Relaxed crystal structures

HgI2 (P42/nmc), relaxed in vdW-DF3-opt2:
{"group": "P4_2/nmc", "origin": 2, "cell": {"a": 4.419, "c": 12.312}, "sites": [["Hg", "2a", 0.75, 0.25, 0.75], ["I", "4d", 0.25, 0.25, 0.1051]]}

HgI (I4/mmm), relaxed in vdW-DF3-opt2:
{"group": "I4/mmm", "cell": {"a": 4.88, "c": 11.798}, "sites": [["Hg", "4e", 0, 0, 0.1121], ["I", "4e", 0, 0, 0.3492]]}

HgI2 (Cmc21), relaxed in vdW-DF3-opt2:
{"group": "Cmc2_1", "cell": {"a": 4.55, "b": 7.513, "c": 13.55}, "sites": [["Hg", "4a", 0, 0.3501, 0], ["I", "4a", 0, 0.091, 0.1369], ["I", "4a", 0, 0.3908, 0.3635]]}

HgI2 (Pa-3), relaxed in vdW-DF3-opt2:
{"group": "Pa-3", "cell": {"a": 8.015}, "sites": [["Hg", "4a", 0, 0, 0], ["I", "8c", 0.1895, 0.1895, 0.1895]]}

Hg2PtI6 (P-1), relaxed in vdW-DF3-opt2:
{"group": "P-1", "cell": {"a": 6.886, "b": 6.852, "c": 6.846, "alpha": 97.09, "beta": 102.66, "gamma": 99.77}, "sites": [["Pt", "1a", 0, 0, 0], ["Hg", "2i", 0.3612, 0.5197, 0.3373], ["I", "2i", -0.0575, 0.2207, 0.3308], ["I", "2i", 0.3518, -0.0565, 0.2333], ["I", "2i", 0.204, 0.3326, -0.0921]]}

Hg2TiI6 (P-1), relaxed in vdW-DF3-opt2:
{"group": "P-1", "cell": {"a": 6.93, "b": 7.073, "c": 6.802, "alpha": 101.18, "beta": 99.71, "gamma": 97.48}, "sites": [["Ti", "1a", 0, 0, 0], ["Hg", "2i", 0.3983, 0.4442, 0.3115], ["I", "2i", -0.0707, 0.2212, 0.3457], ["I", "2i", 0.3427, -0.0603, 0.2162], ["I", "2i", 0.2026, 0.3391, -0.0937]]}

Hg2HfI6 (R-3), relaxed in PBE:
{"group": "R-3", "cell": {"a": 12.734, "c": 9.844}, "sites": [["Hf", "3a", 0, 0, 0], ["Hg", "6c", 0, 0, 0.3657], ["I", "18f", 0.1595, -0.0417, 0.1695]]}

Hg2HfI6 (R-3), relaxed in vdW-DF3-opt2:
{"group": "R-3", "cell": {"a": 10.863, "c": 9.837}, "sites": [["Hg", "6c", 0, 0, 0.3658], ["Hf", "3a", 0, 0, 0], ["I", "18f", 0.0512, 0.2354, 0.1671]]}

Hg2TiI6 (R-3), relaxed in vdW-DF3-opt2:
{"group": "R-3", "cell": {"a": 10.62, "c": 9.794}, "sites": [["Hg", "6c", 0, 0, 0.3652], ["Ti", "3a", 0, 0, 0], ["I", "18f", 0.0511, 0.2345, 0.1617]]}

HgPdI3 (P-1), relaxed in vdW-DF3-opt2:
{"group": "P-1", "cell": {"a": 6.909, "b": 7.825, "c": 6.743, "alpha": 108.39, "beta": 101.69, "gamma": 90.14}, "sites": [["Pd", "2i", 0.2202, 0.3628, -0.0706], ["Hg", "2i", 0.1602, 0.1007, 0.1341], ["I", "2i", 0.1296, 0.59, 0.2772], ["I", "2i", 0.2948, 0.1194, -0.4103], ["I", "2i", 0.5545, 0.2947, 0.1574]]}

Hg2HfI5Cl (P1), relaxed in vdW-DF3-opt2:
{"group": "P1", "cell": {"a": 6.82, "b": 7.224, "c": 8.079, "alpha": 96.32, "beta": 118.89, "gamma": 91.02}, "sites": [["Hf", "1a", 0, 0, 0], ["Hg", "1a", 0.1962, 0.4877, 0.3761], ["Hg", "1a", 0.4135, 0.8003, 0.5939], ["I", "1a", -0.0845, 0.17, 0.3074], ["I", "1a", -0.0367, -0.1984, -0.3302], ["Cl", "1a", 0.353, -0.0991, 0.1999], ["I", "1a", -0.4236, 0.1702, -0.2579], ["I", "1a", 0.2143, 0.3428, 0.0069], ["I", "1a", -0.2539, -0.3021, 0.0305]]}

Hg2HfI6 (P1), relaxed in vdW-DF3-opt2:
{"group": "P1", "cell": {"a": 7.651, "b": 7.155, "c": 7.752, "alpha": 96.94, "beta": 117.92, "gamma": 90.08}, "sites": [["Hf", "1a", 0, 0, 0], ["Hg", "1a", 0.195, 0.5192, 0.473], ["Hg", "1a", 0.41, 0.8377, 0.6325], ["I", "1a", -0.0021, 0.1718, 0.3714], ["I", "1a", -0.1079, -0.212, -0.3591], ["I", "1a", 0.3756, -0.1192, 0.1908], ["I", "1a", -0.3939, 0.1822, -0.1861], ["I", "1a", 0.148, 0.3341, -0.0406], ["I", "1a", -0.1853, -0.2937, 0.0907]]}

Hg2PdI6 (P-1), relaxed in optB86b-vdW:
{"group": "P-1", "cell": {"a": 7.166, "b": 7.651, "c": 7.524, "alpha": 116.92, "beta": 70.79, "gamma": 113.02}, "sites": [["Pd", "1a", 0, 0, 0], ["Hg", "2i", 0.41, -0.3309, -0.0735], ["I", "2i", 0.2123, 0.096, 0.2754], ["I", "2i", -0.0827, 0.3536, 0.2146], ["I", "2i", -0.4681, -0.2564, 0.2813]]}

Hg2PdI6 (P-1), relaxed in optB86b-vdW:
{"group": "P-1", "cell": {"a": 7.165, "b": 7.652, "c": 8.512, "alpha": 94.09, "beta": 123.41, "gamma": 113.02}, "sites": [["Pd", "1a", 0, 0, 0], ["Hg", "2i", 0.3364, -0.331, -0.0737], ["I", "2i", 0.4877, 0.0961, 0.2755], ["I", "2i", 0.1318, 0.3535, 0.2146], ["I", "2i", -0.1868, -0.2562, 0.2813]]}

Hg2PdI6 (P-1), relaxed in vdW-DF3-opt2:
{"group": "P-1", "cell": {"a": 7.166, "b": 7.64, "c": 7.479, "alpha": 117.12, "beta": 70.61, "gamma": 113.22}, "sites": [["Pd", "1a", 0, 0, 0], ["Hg", "2i", 0.4073, -0.3324, -0.0737], ["I", "2i", 0.2128, 0.0966, 0.2767], ["I", "2i", -0.081, 0.3552, 0.2164], ["I", "2i", -0.4665, -0.2548, 0.2822]]}

Hg2PtI6 (P-1), relaxed in optB86b-vdW:
{"group": "P-1", "cell": {"a": 6.881, "b": 8.559, "c": 7.201, "alpha": 122.27, "beta": 66.91, "gamma": 102.91}, "sites": [["Pt", "1a", 0, 0, 0], ["Hg", "2i", 0.4719, -0.3402, -0.1072], ["I", "2i", 0.2124, 0.1349, 0.2902], ["I", "2i", -0.0603, 0.3372, 0.1177], ["I", "2i", -0.5669, -0.2704, 0.3426]]}

Hg2PtI6 (P-1), relaxed in vdW-DF3-opt2:
{"group": "P-1", "cell": {"a": 6.872, "b": 8.553, "c": 7.16, "alpha": 122.46, "beta": 66.8, "gamma": 102.84}, "sites": [["Pt", "1a", 0, 0, 0], ["Hg", "2i", 0.4717, -0.3414, -0.1094], ["I", "2i", 0.2123, 0.1355, 0.292], ["I", "2i", -0.0583, 0.3374, 0.1158], ["I", "2i", -0.5681, -0.2689, 0.3451]]}
